Relaxed structures: Fm-3m K2Te(111) on I-42d AgGaS2(103)

4 cells of K2Te(111) on 2 of AgGaS2(103), with [10-1] along [010]; the film is strained by +0.7% and −0.3% in the plane and −0.1% along its normal. The learned potential PET-MAD placed the film on the substrate, for up to three pairs of terminations. DFT then relaxed up to 6 Å on each side of the interface, with the rest of the substrate held and the rest of the film rigid, and the same atoms of each slab alone.

The interface (32 Ag, 32 Ga, 32 K, 64 S and 16 Te atoms), relaxed in r2SCAN+rVV10:
176
Lattice="5.7346 0 0 0 20.0583 0 0 0 56" pbc="T T F"
S 1.3 8.575 7.108
S 4.167 18.604 7.108
S 1.661 5.073 8.151
S 4.528 15.102 8.151
Ga 2.36 7.239 8.338
Ga 5.227 17.268 8.338
Ag 0.331 9.498 9.15
Ag 3.199 19.527 9.15
S 1.489 1.527 9.224
S 4.356 11.556 9.224
Ga 2.561 3.453 9.35
Ga 5.428 13.482 9.35
S 4.045 7.66 9.786
S 1.177 17.689 9.786
Ag 0.069 5.848 10.015
Ag 2.936 15.877 10.015
S 4.456 3.687 10.481
S 1.589 13.716 10.481
Ga 0.022 1.808 10.924
Ga 2.889 11.838 10.924
S 1.602 10.019 11.309
S 4.469 20.048 11.309
Ga 2.886 8.153 11.671
Ga 0.019 18.182 11.671
S 1.425 6.441 12.126
S 4.293 16.47 12.126
Ag 2.858 4.349 12.366
Ag 5.726 14.379 12.366
S 1.218 2.457 12.784
S 4.085 12.486 12.784
Ag 2.867 0.576 13.149
Ag 0 10.605 13.149
S 4.301 8.527 13.406
S 1.434 18.556 13.406
Ga 0 6.82 13.886
Ga 2.867 16.849 13.886
S 4.518 4.928 14.255
S 1.651 14.957 14.255
Ga 0 3.035 14.624
Ga 2.867 13.065 14.624
S 4.301 1.329 15.104
S 1.434 11.358 15.104
Ag 2.867 9.28 15.361
Ag 0 19.309 15.361
S 1.216 7.387 15.729
S 4.084 17.416 15.729
Ag 2.867 5.495 16.098
Ag 0 15.524 16.098
S 1.434 3.416 16.355
S 4.301 13.445 16.355
Ga 2.867 1.71 16.835
Ga 0 11.739 16.835
S 4.518 9.846 17.204
S 1.651 19.875 17.204
Ga 0 7.954 17.572
Ga 2.867 17.983 17.572
S 4.301 6.248 18.052
S 1.434 16.277 18.052
Ag 0 4.169 18.309
Ag 2.867 14.198 18.309
S 4.084 2.277 18.678
S 1.216 12.306 18.678
Ag 0 0.384 19.046
Ag 2.867 10.413 19.046
S 1.434 8.335 19.303
S 4.301 18.364 19.303
Ga 2.867 6.628 19.784
Ga 0 16.657 19.784
S 1.651 4.736 20.152
S 4.518 14.765 20.152
Ga 2.867 2.843 20.521
Ga 0 12.873 20.521
S 1.434 1.137 21.001
S 4.301 11.166 21.001
Ag 0 9.088 21.258
Ag 2.867 19.117 21.258
S 4.084 7.195 21.626
S 1.216 17.224 21.626
Ag 0 5.303 21.995
Ag 2.867 15.332 21.995
S 4.301 3.224 22.252
S 1.434 13.253 22.252
Ga 0 1.518 22.732
Ga 2.867 11.547 22.732
S 1.651 9.654 23.101
S 4.518 19.683 23.101
Ga 2.867 7.762 23.469
Ga 0 17.791 23.469
S 1.434 6.056 23.949
S 4.301 16.085 23.949
Ag 2.867 3.977 24.206
Ag 0 14.006 24.206
S 1.216 2.084 24.575
S 4.084 12.114 24.575
Ag 2.867 0.192 24.943
Ag 0 10.221 24.943
S 4.301 8.142 25.2
S 1.434 18.172 25.2
Ga 0.004 6.421 25.66
Ga 2.872 16.445 25.655
S 4.47 4.576 26.088
S 1.653 14.57 26.08
Ga 5.712 2.668 26.405
Ga 2.94 12.696 26.479
S 4.289 0.93 26.872
S 1.471 10.981 26.855
Ag 2.99 8.965 27.232
Ag 0.083 18.948 27.237
S 1.192 7.072 27.517
S 4.008 17.093 27.529
S 1.442 3.118 28.084
Ag 0.131 15.192 28.091
Ag 2.966 5.215 28.16
S 4.388 13.093 28.221
Ga 2.888 1.394 28.639
Ga 0.193 11.358 28.713
Ga 2.197 17.522 28.782
Ga 5.213 7.516 28.901
S 4.474 9.59 29.161
S 1.522 19.624 29.209
Ag 5.195 3.8 29.493
Ag 2.418 13.856 29.756
S 1.349 16.062 30.141
S 4.293 6.041 30.19
S 3.878 1.922 30.507
S 1.284 11.809 30.587
Ag 5.628 0.211 31.099
Ag 3.338 10.757 31.448
K 1.99 7.791 32.048
K 5.197 13.795 32.132
K 2.441 18.17 32.419
K 5.041 3.465 32.823
Te 4.774 9.864 33.509
Te 5.329 19.826 33.745
Te 2.35 14.95 33.753
Te 2.128 4.94 33.882
K 1.993 11.626 34.667
K 2.346 1.583 34.803
K 4.961 6.666 34.902
K 5.207 16.521 34.933
K 2.183 4.912 37.225
K 5.05 9.927 37.225
K 2.183 14.941 37.225
K 5.05 19.956 37.225
Te 2.183 1.569 38.398
Te 5.05 6.584 38.398
Te 2.183 11.598 38.398
Te 5.05 16.613 38.398
K 5.05 3.24 39.57
K 2.183 8.255 39.57
K 5.05 13.27 39.57
K 2.183 18.284 39.57
K 2.183 1.569 41.915
K 5.05 6.584 41.915
K 2.183 11.598 41.915
K 5.05 16.613 41.915
Te 5.05 3.24 43.087
Te 2.183 8.255 43.087
Te 5.05 13.27 43.087
Te 2.183 18.284 43.087
K 2.183 4.912 44.26
K 5.05 9.927 44.26
K 2.183 14.941 44.26
K 5.05 19.956 44.26
K 5.06 3.244 46.592
K 2.193 8.259 46.592
K 5.06 13.273 46.592
K 2.193 18.288 46.592
Te 2.185 4.907 47.802
Te 5.052 9.922 47.802
Te 2.185 14.936 47.802
Te 5.052 19.951 47.802
K 2.184 1.568 48.906
K 5.052 6.583 48.906
K 2.184 11.597 48.906
K 5.052 16.612 48.906

The strained slab of Fm-3m K2Te(111) alone (32 K and 16 Te atoms), relaxed in r2SCAN+rVV10:
48
Lattice="5.7346 0 0 0 20.0583 0 0 0 30.24" pbc="T T F"
K 5.036 3.258 7.006
K 2.184 8.281 6.973
K 5.04 13.297 6.98
K 2.168 18.304 6.979
Te 2.171 4.936 8.064
Te 5.048 9.95 8.064
Te 2.173 14.962 8.053
Te 5.037 19.968 8.065
K 2.177 1.582 9.266
K 5.042 6.61 9.268
K 2.18 11.627 9.272
K 5.046 16.633 9.271
K 2.181 4.913 11.586
K 5.048 9.927 11.586
K 2.181 14.942 11.586
K 5.048 19.956 11.586
Te 2.181 1.57 12.759
Te 5.048 6.584 12.759
Te 2.181 11.599 12.759
Te 5.048 16.613 12.759
K 5.048 3.241 13.931
K 2.181 8.256 13.931
K 5.048 13.27 13.931
K 2.181 18.285 13.931
K 2.181 1.57 16.276
K 5.048 6.584 16.276
K 2.181 11.599 16.276
K 5.048 16.613 16.276
Te 5.048 3.241 17.448
Te 2.181 8.256 17.448
Te 5.048 13.27 17.448
Te 2.181 18.285 17.448
K 2.181 4.913 18.62
K 5.048 9.927 18.62
K 2.181 14.942 18.62
K 5.048 19.956 18.62
K 5.059 3.245 20.953
K 2.191 8.259 20.953
K 5.059 13.274 20.953
K 2.191 18.288 20.953
Te 2.183 4.908 22.163
Te 5.051 9.923 22.163
Te 2.183 14.937 22.163
Te 5.051 19.952 22.163
K 2.183 1.569 23.267
K 5.05 6.583 23.267
K 2.183 11.598 23.267
K 5.05 16.613 23.267

The interface (32 Ag, 32 Ga, 32 K, 64 S and 16 Te atoms), relaxed in r2SCAN+rVV10:
176
Lattice="5.7346 0 0 0 20.0583 0 0 0 56" pbc="T T F"
S 3.804 7.725 7.406
S 0.936 17.754 7.406
S 4.299 3.575 7.859
S 1.432 13.604 7.859
Ag 5.598 9.101 8.058
Ag 2.731 19.13 8.058
Ag 5.199 5.861 8.351
Ag 2.332 15.89 8.351
Ga 5.307 2.175 9.112
Ga 2.439 12.204 9.112
S 4.551 0.061 9.224
S 1.684 10.091 9.224
Ga 2.922 8.092 9.399
Ga 0.055 18.121 9.399
Ag 3.073 4.343 9.942
S 1.432 6.39 9.911
Ag 0.206 14.373 9.942
S 4.299 16.419 9.911
S 1.231 2.534 10.577
S 4.098 12.563 10.577
Ag 2.741 0.529 11.014
Ag 5.609 10.558 11.014
S 4.263 8.451 11.241
S 1.396 18.48 11.241
Ga 0.03 6.783 11.671
Ga 2.898 16.812 11.671
S 4.485 4.914 12.035
S 1.618 14.943 12.035
Ga 5.732 3.056 12.444
Ga 2.865 13.085 12.444
S 4.301 1.329 12.905
S 1.434 11.358 12.905
Ag 2.867 9.28 13.162
Ag 0 19.309 13.162
S 1.216 7.387 13.531
S 4.084 17.416 13.531
Ag 2.867 5.495 13.899
Ag 0 15.524 13.899
S 1.434 3.416 14.156
S 4.301 13.445 14.156
Ga 2.867 1.71 14.636
Ga 0 11.739 14.636
S 4.518 9.846 15.005
S 1.651 19.875 15.005
Ga 0 7.954 15.374
Ga 2.867 17.983 15.374
S 4.301 6.248 15.854
S 1.434 16.277 15.854
Ag 0 4.169 16.111
Ag 2.867 14.198 16.111
S 4.084 2.277 16.479
S 1.216 12.306 16.479
Ag 0 0.384 16.848
Ag 2.867 10.413 16.848
S 1.434 8.335 17.105
S 4.301 18.364 17.105
Ga 2.867 6.628 17.585
Ga 0 16.657 17.585
S 1.651 4.736 17.954
S 4.518 14.765 17.954
Ga 2.867 2.843 18.322
Ga 0 12.873 18.322
S 1.434 1.137 18.802
S 4.301 11.166 18.802
Ag 0 9.088 19.059
Ag 2.867 19.117 19.059
S 4.084 7.195 19.428
S 1.216 17.224 19.428
Ag 0 5.303 19.796
Ag 2.867 15.332 19.796
S 4.301 3.224 20.053
S 1.434 13.253 20.053
Ga 0 1.518 20.533
Ga 2.867 11.547 20.533
S 1.651 9.654 20.902
S 4.518 19.683 20.902
Ga 2.867 7.762 21.271
Ga 0 17.791 21.271
S 1.434 6.056 21.751
S 4.301 16.085 21.751
Ag 2.867 3.977 22.008
Ag 0 14.006 22.008
S 1.216 2.084 22.376
S 4.084 12.114 22.376
Ag 2.867 0.192 22.745
Ag 0 10.221 22.745
S 4.301 8.142 23.002
S 1.434 18.172 23.002
Ga 0 6.436 23.482
Ga 2.867 16.465 23.482
S 4.518 4.544 23.851
S 1.651 14.573 23.851
Ga 0 2.651 24.219
Ga 2.867 12.68 24.219
S 4.301 0.945 24.699
S 1.434 10.974 24.699
Ag 2.867 8.896 24.956
Ag 0 18.925 24.956
S 1.251 6.966 25.307
S 4.125 16.999 25.302
Ag 2.942 5.112 25.78
Ag 0.094 15.144 25.824
S 1.503 3.017 25.922
S 4.312 13.064 25.963
Ga 2.943 1.317 26.495
Ga 0.03 11.368 26.508
S 4.526 9.437 26.75
S 1.653 19.503 26.754
Ga 0.029 7.597 27.116
Ga 2.906 17.681 27.123
S 4.484 5.749 27.685
S 1.735 15.755 27.681
Ag 0.127 3.59 27.973
Ag 2.973 13.264 28.116
S 4.213 1.775 28.331
S 1.008 11.794 28.501
Ga 5.449 16.045 28.536
Ag 2.91 9.935 28.597
S 4.483 18.015 28.71
Ag 0.4 0.231 28.848
Ga 2.59 5.894 28.832
S 1.47 7.81 28.864
S 1.778 4.109 29.788
S 4.608 14.454 29.779
Ga 3.096 2.165 30.345
Ga 5.378 12.263 30.473
S 3.603 11.008 30.669
S 1.805 0.463 30.816
K 1.94 14.955 31.107
K 5.281 8.547 31.293
K 4.639 19.036 31.724
Te 4.484 2.601 32.593
K 1.662 4.332 32.728
Te 0.359 12.642 32.937
Te 2.249 7.531 33.111
Te 1.89 17.457 33.221
K 3.026 10.792 33.741
K 1.792 0.649 33.939
K 4.825 15.776 34.135
K 4.982 6.138 34.286
K 5.009 2.529 36.513
K 2.142 7.544 36.513
K 5.009 12.558 36.513
K 2.142 17.573 36.513
Te 2.142 0.858 37.685
Te 5.009 5.872 37.685
Te 2.142 10.887 37.685
Te 5.009 15.901 37.685
K 2.142 4.201 38.858
K 5.009 9.215 38.858
K 2.142 14.23 38.858
K 5.009 19.244 38.858
K 2.142 0.858 41.203
K 5.009 5.872 41.203
K 2.142 10.887 41.203
K 5.009 15.901 41.203
Te 2.142 4.201 42.375
Te 5.009 9.215 42.375
Te 2.142 14.23 42.375
Te 5.009 19.244 42.375
K 5.009 2.529 43.547
K 2.142 7.544 43.547
K 5.009 12.558 43.547
K 2.142 17.573 43.547
K 2.152 4.197 45.88
K 5.02 9.212 45.88
K 2.152 14.226 45.88
K 5.02 19.241 45.88
Te 5.012 2.534 47.09
Te 2.144 7.548 47.09
Te 5.012 12.563 47.09
Te 2.144 17.578 47.09
K 2.144 0.859 48.194
K 5.011 5.873 48.194
K 2.144 10.888 48.194
K 5.011 15.902 48.194
